Relaxed crystal structures

Ti4Nb2O7 (I4/mmm), relaxed in r2SCAN:
{"group": "I4/mmm", "cell": {"a": 4.166, "c": 16.377}, "sites": [["Nb", "4c", 0, 0.5, 0], ["Ti", "4e", 0, 0, 0.12], ["Ti", "4d", 0, 0.5, 0.25], ["O", "2b", 0, 0, 0.5], ["O", "8g", 0, 0.5, 0.1271], ["O", "4e", 0, 0, 0.2484]]}

ScTi2O4 (I4/mmm), relaxed in r2SCAN:
{"group": "I4/mmm", "cell": {"a": 4.213, "c": 8.307}, "sites": [["Sc", "2b", 0, 0, 0.5], ["Ti", "4d", 0, 0.5, 0.25], ["O", "4c", 0, 0.5, 0], ["O", "4e", 0, 0, 0.2476]]}

Ti2NbO4 (I4/mmm), relaxed in PBEsol:
{"group": "I4/mmm", "cell": {"a": 4.158, "c": 8.196}, "sites": [["Nb", "2b", 0, 0, 0.5], ["Ti", "4d", 0, 0.5, 0.25], ["O", "4c", 0, 0.5, 0], ["O", "4e", 0, 0, 0.2354]]}
